Relaxed structures from a DFT study of gaseous GaO(OH); name: hydroxooxogallium

They can include metastable forms and fragments. An ion may have rearranged or come apart. Learned potentials proposed many of the starting structures.

The neutral form of GaO(OH) (1 Ga, 1 H and 2 O atoms, singlet), relaxed in ωB97X-D3(BJ):
4
pbc="F F F"
Ga -0.2 0.074 -0.562
O -0.633 0.697 -2.018
O 0.235 -0.677 0.953
H 0.598 -0.094 1.627

The cation of GaO(OH) (1 Ga, 1 H and 2 O atoms, charge +1, doublet), relaxed in ωB97X-D3(BJ):
4
pbc="F F F"
Ga -0.16 0.122 -0.523
O -0.694 0.785 -2.052
O 0.369 -0.688 0.868
H 0.485 -0.219 1.707

The anion of GaO(OH) (1 Ga, 1 H and 2 O atoms, charge -1, doublet), relaxed in ωB97X-D3(BJ):
4
pbc="F F F"
Ga -0.556 0.047 0.801
O -1.059 1.577 0.175
O 0.689 -1.054 -0.088
H 0.927 -0.571 -0.888
